Relaxed structures from a DFT study of Al(CH3CH(CH2)CH3)F2 adsorbed on Al-terminated Al3Ti(110)

They can include metastable forms and reference structures, such as a clean host or a free molecule. Learned potentials proposed many of the starting structures, and made any amorphous part.

A slab (Al67C4F2H9Ti18), relaxed in rev-vdW-DF2 with the first 48 atoms held:
100
Lattice="10.842 0 0 -2.7105 12.9145 0 0 0 27.5" pbc="T T F"
Al 1.355 2.152 6
Al 4.066 2.152 6
Al 6.776 2.152 6
Al 9.487 2.152 6
Al -1.355 6.457 6
Al 1.355 6.457 6
Al 4.066 6.457 6
Al 6.776 6.457 6
Al -1.355 10.762 6
Al 1.355 10.762 6
Al 4.066 10.762 6
Al 6.776 10.762 6
Al 0 0 7.355
Ti 2.711 0 7.355
Al 5.421 0 7.355
Ti 8.132 0 7.355
Ti 0 4.305 7.355
Al 2.71 4.305 7.355
Ti 5.421 4.305 7.355
Al 8.132 4.305 7.355
Al 0 8.61 7.355
Ti 2.711 8.61 7.355
Al 5.421 8.61 7.355
Ti 8.131 8.61 7.355
Al 1.355 2.152 8.71
Al 4.066 2.152 8.71
Al 6.776 2.152 8.71
Al 9.487 2.152 8.71
Al -1.355 6.457 8.71
Al 1.355 6.457 8.71
Al 4.066 6.457 8.71
Al 6.776 6.457 8.71
Al -1.355 10.762 8.71
Al 1.355 10.762 8.71
Al 4.066 10.762 8.71
Al 6.776 10.762 8.71
Ti 0 0 10.066
Al 2.711 0 10.066
Ti 5.421 0 10.066
Al 8.132 0 10.066
Al 0 4.305 10.066
Ti 2.71 4.305 10.066
Al 5.421 4.305 10.066
Ti 8.132 4.305 10.066
Ti 0 8.61 10.066
Al 2.711 8.61 10.066
Ti 5.421 8.61 10.066
Al 8.131 8.61 10.066
Al 6.771 2.148 11.408
Al 1.353 2.156 11.414
Al 4.061 2.151 11.413
Al 9.484 2.155 11.411
Al -1.351 6.457 11.39
Al 1.362 6.463 11.437
Al 4.069 6.456 11.373
Al 6.78 6.453 11.397
Al -1.352 10.763 11.385
Al 1.361 10.755 11.432
Al 4.07 10.763 11.382
Al 6.78 10.768 11.408
Ti 8.128 -0.001 12.782
Ti -0.006 4.328 12.8
Ti 5.419 4.306 12.779
Ti 2.747 8.61 12.776
Ti 8.139 8.609 12.766
Ti -0.007 12.895 12.799
Al 0.011 8.609 12.914
Al 5.457 8.613 12.912
Al 10.834 0.015 12.963
Al 2.702 4.341 13.014
Al 8.125 4.291 12.959
Al 2.701 12.879 13.01
Al 4.097 6.479 13.982
Al 6.779 6.458 14.044
Al 9.455 6.452 14.03
Al 4.101 10.742 13.997
Al -1.394 10.77 14.023
Al 4.058 2.147 14.065
Al 1.355 2.158 14.068
Al 6.767 2.153 14.061
Al 9.486 2.158 14.068
Al 6.775 10.757 14.063
Al 1.319 6.493 14.197
Al 1.313 10.735 14.184
Al 2.595 8.629 15.618
F 1.439 7.202 15.948
F 1.395 10.03 15.927
H 5.558 7.889 16.244
H 3.921 6.052 16.825
C 3.83 8.815 17.149
H 4.167 9.871 17.134
C 5.055 7.892 17.236
H 5.51 5.774 17.573
C 4.643 6.454 17.559
H 6.425 9.411 17.999
H 3.228 8.718 18.076
H 6.973 7.74 18.284
C 6.087 8.394 18.251
H 4.155 6.407 18.546
H 5.65 8.426 19.262

A slab (Al67C4F2H9Ti18), relaxed in rev-vdW-DF2 with the first 48 atoms held:
100
Lattice="10.842 0 0 -2.7105 12.9145 0 0 0 27.5" pbc="T T F"
Al 1.355 2.152 6
Al 4.066 2.152 6
Al 6.776 2.152 6
Al 9.487 2.152 6
Al -1.355 6.457 6
Al 1.355 6.457 6
Al 4.066 6.457 6
Al 6.776 6.457 6
Al -1.355 10.762 6
Al 1.355 10.762 6
Al 4.066 10.762 6
Al 6.776 10.762 6
Al 0 0 7.355
Ti 2.711 0 7.355
Al 5.421 0 7.355
Ti 8.132 0 7.355
Ti 0 4.305 7.355
Al 2.71 4.305 7.355
Ti 5.421 4.305 7.355
Al 8.132 4.305 7.355
Al 0 8.61 7.355
Ti 2.711 8.61 7.355
Al 5.421 8.61 7.355
Ti 8.131 8.61 7.355
Al 1.355 2.152 8.71
Al 4.066 2.152 8.71
Al 6.776 2.152 8.71
Al 9.487 2.152 8.71
Al -1.355 6.457 8.71
Al 1.355 6.457 8.71
Al 4.066 6.457 8.71
Al 6.776 6.457 8.71
Al -1.355 10.762 8.71
Al 1.355 10.762 8.71
Al 4.066 10.762 8.71
Al 6.776 10.762 8.71
Ti 0 0 10.066
Al 2.711 0 10.066
Ti 5.421 0 10.066
Al 8.132 0 10.066
Al 0 4.305 10.066
Ti 2.71 4.305 10.066
Al 5.421 4.305 10.066
Ti 8.132 4.305 10.066
Ti 0 8.61 10.066
Al 2.711 8.61 10.066
Ti 5.421 8.61 10.066
Al 8.131 8.61 10.066
Al 4.07 2.147 11.406
Al 1.359 2.15 11.379
Al 6.78 2.152 11.387
Al 9.493 2.159 11.434
Al -1.348 6.451 11.436
Al 1.359 6.457 11.374
Al 4.07 6.462 11.398
Al 6.78 6.459 11.389
Al -1.36 10.76 11.412
Al 1.35 10.758 11.408
Al 4.063 10.765 11.411
Al 6.775 10.766 11.414
Ti 8.124 0.023 12.799
Ti 0.037 4.305 12.776
Ti 5.428 4.305 12.766
Ti 2.708 8.605 12.779
Ti 8.127 8.59 12.8
Ti -0.003 12.912 12.782
Al 2.748 4.304 12.911
Al 8.143 4.304 12.914
Al 10.834 0.033 13.012
Al -0.009 8.57 13.011
Al 5.416 8.625 12.961
Al 2.701 12.902 12.961
Al 6.738 2.146 14.024
Al 1.389 2.172 13.994
Al 1.389 6.436 13.983
Al 4.07 6.457 14.046
Al 6.745 6.463 14.03
Al 4.064 2.159 14.06
Al -1.363 10.752 14.064
Al 1.349 10.757 14.061
Al 4.065 10.765 14.068
Al 6.775 10.766 14.069
Al 9.445 2.178 14.187
Al 9.451 6.418 14.195
Al -0.113 4.285 15.617
F 9.527 2.886 15.928
F 9.576 5.713 15.948
H 2.855 5.002 16.22
H 1.243 6.851 16.835
H 1.454 3.03 17.125
C 1.129 4.089 17.143
C 2.365 4.999 17.22
C 1.972 6.439 17.555
H 2.846 7.109 17.56
H 3.73 3.461 17.954
H 0.535 4.193 18.073
C 3.405 4.479 18.217
H 4.298 5.125 18.242
H 1.5 6.485 18.551
H 2.981 4.445 19.234

A slab (Al67C4F2H9Ti18), relaxed in rev-vdW-DF2 with the first 48 atoms held:
100
Lattice="10.842 0 0 -2.7105 12.9145 0 0 0 27.5" pbc="T T F"
Al 1.355 2.152 6
Al 4.066 2.152 6
Al 6.776 2.152 6
Al 9.487 2.152 6
Al -1.355 6.457 6
Al 1.355 6.457 6
Al 4.066 6.457 6
Al 6.776 6.457 6
Al -1.355 10.762 6
Al 1.355 10.762 6
Al 4.066 10.762 6
Al 6.776 10.762 6
Al 0 0 7.355
Ti 2.711 0 7.355
Al 5.421 0 7.355
Ti 8.132 0 7.355
Ti 0 4.305 7.355
Al 2.71 4.305 7.355
Ti 5.421 4.305 7.355
Al 8.132 4.305 7.355
Al 0 8.61 7.355
Ti 2.711 8.61 7.355
Al 5.421 8.61 7.355
Ti 8.131 8.61 7.355
Al 1.355 2.152 8.71
Al 4.066 2.152 8.71
Al 6.776 2.152 8.71
Al 9.487 2.152 8.71
Al -1.355 6.457 8.71
Al 1.355 6.457 8.71
Al 4.066 6.457 8.71
Al 6.776 6.457 8.71
Al -1.355 10.762 8.71
Al 1.355 10.762 8.71
Al 4.066 10.762 8.71
Al 6.776 10.762 8.71
Ti 0 0 10.066
Al 2.711 0 10.066
Ti 5.421 0 10.066
Al 8.132 0 10.066
Al 0 4.305 10.066
Ti 2.71 4.305 10.066
Al 5.421 4.305 10.066
Ti 8.132 4.305 10.066
Ti 0 8.61 10.066
Al 2.711 8.61 10.066
Ti 5.421 8.61 10.066
Al 8.131 8.61 10.066
Al 4.066 2.149 11.382
Al 6.776 2.15 11.382
Al 1.355 2.158 11.413
Al 9.487 2.158 11.413
Al -1.354 6.457 11.394
Al 1.353 6.457 11.392
Al 4.065 6.458 11.404
Al 6.778 6.458 11.408
Al -1.357 10.765 11.41
Al 1.353 10.757 11.409
Al 4.068 10.759 11.409
Al 6.777 10.766 11.409
Ti 2.716 0.006 12.778
Ti 8.124 0.008 12.777
Ti 0.001 4.295 12.809
Ti 5.42 4.304 12.768
Ti 2.713 8.603 12.784
Ti 8.131 8.613 12.79
Al 2.723 4.285 12.94
Al 8.118 4.281 12.931
Al 2.709 12.884 12.945
Al -0.001 0.059 13.007
Al 0.001 8.601 12.979
Al 5.423 8.614 12.969
Al 4.101 2.133 14.015
Al 6.737 2.132 14.014
Al 1.366 6.443 14.026
Al 9.469 6.437 14.023
Al 1.434 2.138 14.138
Al 9.402 2.138 14.139
Al 4.072 6.455 14.052
Al 6.773 6.451 14.062
Al -1.352 10.776 14.062
Al 1.352 10.761 14.065
Al 4.068 10.764 14.065
Al 6.776 10.776 14.06
Al -0.007 3.981 15.645
F 1.295 2.667 15.931
F 9.523 2.688 15.93
H 1.08 6.761 16.308
H 2.697 4.891 16.771
C -0.038 5.154 17.235
H -1.04 5.625 17.267
C 1.046 6.235 17.303
C 2.433 5.637 17.539
H 3.211 6.415 17.537
H 0.022 4.514 18.137
H -0.24 7.801 18.114
C 0.732 7.331 18.325
H 1.503 8.117 18.321
H 2.466 5.127 18.516
H 0.687 6.903 19.34

A slab (Al67C4F2H9Ti18), relaxed in rev-vdW-DF2 with the first 48 atoms held:
100
Lattice="10.842 0 0 -2.7105 12.9145 0 0 0 27.5" pbc="T T F"
Al 1.355 2.152 6
Al 4.066 2.152 6
Al 6.776 2.152 6
Al 9.487 2.152 6
Al -1.355 6.457 6
Al 1.355 6.457 6
Al 4.066 6.457 6
Al 6.776 6.457 6
Al -1.355 10.762 6
Al 1.355 10.762 6
Al 4.066 10.762 6
Al 6.776 10.762 6
Al 0 0 7.355
Ti 2.711 0 7.355
Al 5.421 0 7.355
Ti 8.132 0 7.355
Ti 0 4.305 7.355
Al 2.71 4.305 7.355
Ti 5.421 4.305 7.355
Al 8.132 4.305 7.355
Al 0 8.61 7.355
Ti 2.711 8.61 7.355
Al 5.421 8.61 7.355
Ti 8.131 8.61 7.355
Al 1.355 2.152 8.71
Al 4.066 2.152 8.71
Al 6.776 2.152 8.71
Al 9.487 2.152 8.71
Al -1.355 6.457 8.71
Al 1.355 6.457 8.71
Al 4.066 6.457 8.71
Al 6.776 6.457 8.71
Al -1.355 10.762 8.71
Al 1.355 10.762 8.71
Al 4.066 10.762 8.71
Al 6.776 10.762 8.71
Ti 0 0 10.066
Al 2.711 0 10.066
Ti 5.421 0 10.066
Al 8.132 0 10.066
Al 0 4.305 10.066
Ti 2.71 4.305 10.066
Al 5.421 4.305 10.066
Ti 8.132 4.305 10.066
Ti 0 8.61 10.066
Al 2.711 8.61 10.066
Ti 5.421 8.61 10.066
Al 8.131 8.61 10.066
Al 6.774 2.147 11.408
Al 9.488 2.149 11.409
Al 1.356 2.156 11.41
Al 4.064 2.155 11.411
Al 1.355 6.463 11.413
Al 4.065 6.463 11.412
Al 6.777 6.454 11.381
Al 9.486 6.454 11.383
Al -1.355 10.763 11.401
Al 1.357 10.762 11.391
Al 4.065 10.761 11.399
Al 6.774 10.763 11.41
Ti 2.707 0.001 12.785
Ti -0.007 4.311 12.776
Ti 5.427 4.311 12.778
Ti 2.708 8.599 12.811
Ti 8.132 8.608 12.768
Ti 5.421 12.908 12.789
Al 8.13 4.275 12.943
Al -0.013 8.587 12.943
Al 5.433 8.588 12.93
Al 10.84 0.004 12.97
Al 2.711 4.361 13.006
Al 2.709 12.906 12.98
Al 6.815 6.438 14.013
Al 9.45 6.436 14.016
Al 1.343 10.748 14.026
Al 4.081 10.74 14.029
Al -1.362 10.761 14.05
Al 1.355 2.164 14.06
Al 4.066 2.161 14.063
Al 6.769 2.156 14.064
Al 9.488 2.156 14.065
Al 1.275 6.433 14.138
Al 4.149 6.445 14.136
Al 6.779 10.753 14.064
Al 2.709 8.277 15.648
F 1.418 6.948 15.93
F 4.031 6.994 15.929
H 1.547 11.029 16.345
H -0.025 9.1 16.709
C 2.697 9.433 17.25
H 3.681 9.938 17.299
C 1.575 10.475 17.323
C 0.204 9.824 17.509
H -0.6 10.577 17.523
H 2.65 8.778 18.142
H 2.788 12.054 18.219
C 1.826 11.546 18.388
H 1.03 12.307 18.389
H 0.169 9.275 18.464
H 1.86 11.086 19.389

A slab (Al67C4F2H9Ti18), relaxed in rev-vdW-DF2 with the first 48 atoms held:
100
Lattice="10.842 0 0 -2.7105 12.9145 0 0 0 27.5" pbc="T T F"
Al 1.355 2.152 6
Al 4.066 2.152 6
Al 6.776 2.152 6
Al 9.487 2.152 6
Al -1.355 6.457 6
Al 1.355 6.457 6
Al 4.066 6.457 6
Al 6.776 6.457 6
Al -1.355 10.762 6
Al 1.355 10.762 6
Al 4.066 10.762 6
Al 6.776 10.762 6
Al 0 0 7.355
Ti 2.711 0 7.355
Al 5.421 0 7.355
Ti 8.132 0 7.355
Ti 0 4.305 7.355
Al 2.71 4.305 7.355
Ti 5.421 4.305 7.355
Al 8.132 4.305 7.355
Al 0 8.61 7.355
Ti 2.711 8.61 7.355
Al 5.421 8.61 7.355
Ti 8.131 8.61 7.355
Al 1.355 2.152 8.71
Al 4.066 2.152 8.71
Al 6.776 2.152 8.71
Al 9.487 2.152 8.71
Al -1.355 6.457 8.71
Al 1.355 6.457 8.71
Al 4.066 6.457 8.71
Al 6.776 6.457 8.71
Al -1.355 10.762 8.71
Al 1.355 10.762 8.71
Al 4.066 10.762 8.71
Al 6.776 10.762 8.71
Ti 0 0 10.066
Al 2.711 0 10.066
Ti 5.421 0 10.066
Al 8.132 0 10.066
Al 0 4.305 10.066
Ti 2.71 4.305 10.066
Al 5.421 4.305 10.066
Ti 8.132 4.305 10.066
Ti 0 8.61 10.066
Al 2.711 8.61 10.066
Ti 5.421 8.61 10.066
Al 8.131 8.61 10.066
Al 4.067 2.149 11.381
Al 6.776 2.149 11.383
Al 1.356 2.158 11.408
Al 9.487 2.158 11.415
Al -1.354 6.457 11.394
Al 1.354 6.457 11.394
Al 4.064 6.459 11.411
Al 6.777 6.459 11.408
Al -1.357 10.765 11.41
Al 1.353 10.757 11.408
Al 4.068 10.759 11.409
Al 6.776 10.766 11.41
Ti 2.717 0.007 12.776
Ti 8.125 0.009 12.779
Ti 0.001 4.295 12.8
Ti 5.421 4.303 12.769
Ti 2.711 8.604 12.79
Ti 8.13 8.613 12.79
Al 2.724 4.284 12.932
Al 8.119 4.281 12.93
Al 2.711 12.886 12.944
Al -0.001 0.061 13.009
Al -0.001 8.601 12.985
Al 5.421 8.611 12.973
Al 4.103 2.134 14.013
Al 6.742 2.134 14.017
Al 1.368 6.435 14.024
Al 9.472 6.436 14.025
Al 1.433 2.141 14.126
Al 9.409 2.151 14.146
Al 4.069 6.448 14.066
Al 6.773 6.451 14.063
Al -1.353 10.776 14.061
Al 1.35 10.766 14.063
Al 4.069 10.767 14.065
Al 6.776 10.777 14.06
Al 0.024 4.008 15.654
F 1.311 2.673 15.914
F 9.549 2.705 15.929
H 0.194 6.239 16.89
C -0.029 5.209 17.232
H 2.637 4.253 17.377
H -1.096 5.233 17.533
H 2.578 6.001 17.717
C 2.338 5.006 18.125
H 0.759 2.709 18.364
C 0.847 4.891 18.459
H 2.96 4.851 19.019
C 0.513 3.524 19.062
H 0.628 5.653 19.233
H -0.557 3.448 19.305
H 1.083 3.353 19.988
